Relaxed structures from a DFT study of interstitial H next to interstitial H in ZnO (P63mc)

They can include metastable forms, forms that only their symmetry keeps from distorting, and reference structures, such as a clean host or a free molecule. Many lattices were held, and may come from another functional. Learned potentials proposed many of the starting structures, and made any amorphous part.

A supercell with the defect (2 H, 70 O and 70 Zn atoms), relaxed in r2SCAN:
142
Lattice="0 11.2078 -5.2115 8.0885 -8.4059 -5.2115 -8.0885 -8.4059 -5.2115" pbc="T T T"
O 0.003 -9.337 -13.66
O 0.044 -3.762 -13.628
Zn 0.002 -7.468 -13.033
Zn -1.614 -4.681 -13.023
Zn 1.648 -4.686 -13.007
Zn -3.245 -1.865 -13.024
Zn 0.008 -1.863 -13.022
Zn 3.236 -1.87 -13.033
O 0.018 -13.065 -11.067
O 1.618 -10.266 -11.05
O -1.618 -10.236 -11.063
O -3.236 -7.462 -11.054
O 0.002 -7.462 -11.055
O 3.233 -1.868 -11.055
O -4.845 0.927 -11.053
O 1.61 0.927 -11.054
O 4.848 0.93 -11.053
O 3.237 -7.474 -11.048
O -1.618 -4.669 -11.05
O 1.627 -4.674 -11.035
O -3.234 -1.87 -11.05
O -0.001 -1.871 -11.05
O -1.618 0.943 -11.032
Zn 0.057 -14.978 -10.438
Zn -1.619 -12.073 -10.437
Zn 1.623 -12.137 -10.431
Zn 0.009 -9.325 -10.418
Zn -1.617 -6.535 -10.422
Zn 1.621 -6.539 -10.419
Zn -3.239 -3.739 -10.429
Zn 0.004 -3.74 -10.429
Zn 3.24 -3.731 -10.423
Zn -4.851 -0.938 -10.421
Zn -1.618 -0.931 -10.427
Zn 1.616 -0.938 -10.421
Zn 4.85 -0.936 -10.425
Zn -6.463 1.853 -10.422
Zn -3.239 1.871 -10.416
Zn 0.003 1.871 -10.417
Zn 3.226 1.853 -10.423
Zn 6.471 1.86 -10.43
H -1.625 -14.014 -9.264
O 1.62 -12.141 -8.45
O 6.471 1.864 -8.45
O -1.618 -12.09 -8.416
O -3.239 -9.327 -8.445
O 0.004 -9.327 -8.444
O 3.235 -9.344 -8.448
O -4.853 -6.534 -8.443
O -1.618 -6.535 -8.445
O 1.618 -6.534 -8.443
O 4.851 -6.539 -8.447
O -6.47 -3.731 -8.447
O -3.234 -3.737 -8.449
O 0 -3.737 -8.45
O 3.232 -3.729 -8.448
O 6.471 -3.731 -8.447
O -4.852 -0.937 -8.445
O -1.618 -0.935 -8.447
O 1.616 -0.937 -8.445
O 4.85 -0.93 -8.449
O -6.462 1.858 -8.446
O -3.235 1.868 -8.439
O 0 1.868 -8.44
O 3.226 1.859 -8.446
O 4.811 4.644 -8.417
O -4.841 4.669 -8.445
O -1.616 4.673 -8.445
O 1.606 4.67 -8.445
Zn -4.849 -10.273 -7.819
Zn 1.615 -10.275 -7.82
Zn 4.852 -10.275 -7.819
Zn -1.617 -10.238 -7.795
Zn -3.237 -7.461 -7.813
Zn 0.001 -7.46 -7.816
Zn 3.232 -7.476 -7.832
Zn -4.855 -4.664 -7.821
Zn -1.616 -4.666 -7.819
Zn 1.617 -4.665 -7.82
Zn 4.851 -4.667 -7.825
Zn -6.47 -1.866 -7.815
Zn -3.234 -1.872 -7.821
Zn -0.002 -1.873 -7.821
Zn 3.236 -1.865 -7.816
Zn 6.469 -1.859 -7.833
Zn -4.847 0.928 -7.812
Zn -1.617 0.932 -7.819
Zn 1.612 0.928 -7.815
Zn 4.85 0.938 -7.818
Zn -3.226 3.735 -7.815
Zn -0.005 3.735 -7.814
Zn 3.206 3.72 -7.799
Zn -1.619 6.539 -7.816
Zn 1.619 6.538 -7.819
O -6.44 -7.491 -5.851
O 3.205 -7.49 -5.85
O 6.472 -7.495 -5.859
O 4.833 -4.658 -5.857
O -3.23 -7.473 -5.837
O -0.005 -7.473 -5.838
O -4.848 -4.67 -5.841
O -1.618 -4.67 -5.841
O 1.612 -4.67 -5.84
O -3.235 -1.869 -5.844
O -0.001 -1.87 -5.844
O 3.235 -1.859 -5.839
O -1.617 0.933 -5.84
O 1.615 0.933 -5.837
O -3.233 3.736 -5.837
O -0.003 3.737 -5.837
O 3.226 3.734 -5.825
O -1.619 6.539 -5.839
O 1.62 6.538 -5.842
O 0.005 9.335 -5.842
Zn 4.797 -6.57 -5.23
Zn -4.84 -6.533 -5.21
Zn -1.617 -6.534 -5.211
Zn 1.604 -6.533 -5.209
Zn -3.233 -3.736 -5.212
Zn -0.003 -3.735 -5.212
Zn 3.229 -3.73 -5.219
Zn -4.849 -0.937 -5.213
Zn -1.617 -0.936 -5.218
Zn 1.612 -0.936 -5.213
Zn 4.844 -0.918 -5.207
Zn -3.234 1.868 -5.214
Zn -0.002 1.87 -5.213
Zn 3.232 1.867 -5.209
Zn -1.618 4.673 -5.213
Zn 1.612 4.674 -5.21
Zn 0.002 7.469 -5.214
H 6.475 -5.601 -4.792
O -3.235 -3.737 -3.235
O -0.001 -3.737 -3.235
O 3.234 -3.734 -3.238
O -1.618 -0.942 -3.243
O 1.618 -0.939 -3.236
O 0.002 1.867 -3.235
Zn -0.001 -1.871 -2.609
Zn -1.616 0.927 -2.616
Zn 1.62 0.929 -2.621
Zn 0.001 3.739 -2.61
